Relaxed structures: InNiF6

A uniaxial stress strained InNiF6 along [0001]. Positive strain is tensile. The atoms and the rest of the lattice relaxed, so that the only stress is the imposed one.

InNiF6 (R-3), -1.5% uniaxial strain along [0001], spin-polarized, relaxed in r2SCAN (doubtful: two programs disagree under PBEsol):
{"group": "R-3", "cell": {"a": 5.117, "c": 13.53}, "sites": [["F", "18f", 0.019, 0.3132, 0.0798], ["In", "3b", 0, 0, 0.5], ["Ni", "3a", 0, 0, 0]]}

InNiF6 (R-3), -1.5% uniaxial strain along [0001], spin-polarized, relaxed in PBEsol (doubtful):
{"group": "R-3", "cell": {"a": 5.099, "c": 13.427}, "sites": [["F", "18f", 0.0195, 0.3085, 0.0794], ["In", "3b", 0, 0, 0.5], ["Ni", "3a", 0, 0, 0]]}

InNiF6 (R-3), +1.5% uniaxial strain along [0001], spin-polarized, relaxed in r2SCAN (doubtful: two programs disagree under PBEsol):
{"group": "R-3", "cell": {"a": 5.036, "c": 13.942}, "sites": [["F", "18f", 0.017, 0.7027, 0.0793], ["In", "3b", 0, 0, 0.5], ["Ni", "3a", 0, 0, 0]]}

InNiF6 (R-3), +1.5% uniaxial strain along [0001], spin-polarized, relaxed in PBEsol (doubtful):
{"group": "R-3", "cell": {"a": 5.015, "c": 13.836}, "sites": [["F", "18f", 0.0168, 0.3096, 0.0788], ["In", "3b", 0, 0, 0.5], ["Ni", "3a", 0, 0, 0]]}

InNiF6 (R-3), +3% uniaxial strain along [0001], spin-polarized, relaxed in r2SCAN:
{"group": "R-3", "cell": {"a": 4.999, "c": 14.148}, "sites": [["F", "18f", 0.0163, 0.3148, 0.0791], ["In", "3b", 0, 0, 0.5], ["Ni", "3a", 0, 0, 0]]}

InNiF6 (R-3), +3% uniaxial strain along [0001], spin-polarized, relaxed in PBEsol (doubtful):
{"group": "R-3", "cell": {"a": 4.976, "c": 14.041}, "sites": [["F", "18f", 0.0159, 0.3102, 0.0785], ["In", "3b", 0, 0, 0.5], ["Ni", "3a", 0, 0, 0]]}

InNiF6 (R-3), +3% uniaxial strain along [0001], other dimensions held, spin-polarized, relaxed in r2SCAN (doubtful: two programs disagree under PBEsol):
{"group": "R-3", "cell": {"a": 5.076, "c": 14.148}, "sites": [["F", "18f", 0.0178, 0.6402, 0.7458], ["In", "3b", 0, 0, 0.5], ["Ni", "3a", 0, 0, 0]]}

InNiF6 (R-3), +3% uniaxial strain along [0001], other dimensions held, spin-polarized, relaxed in PBEsol (doubtful):
{"group": "R-3", "cell": {"a": 5.056, "c": 14.041}, "sites": [["F", "18f", 0.0223, 0.3824, 0.7452], ["In", "3b", 0, 0, 0.5], ["Ni", "3a", 0, 0, 0]]}
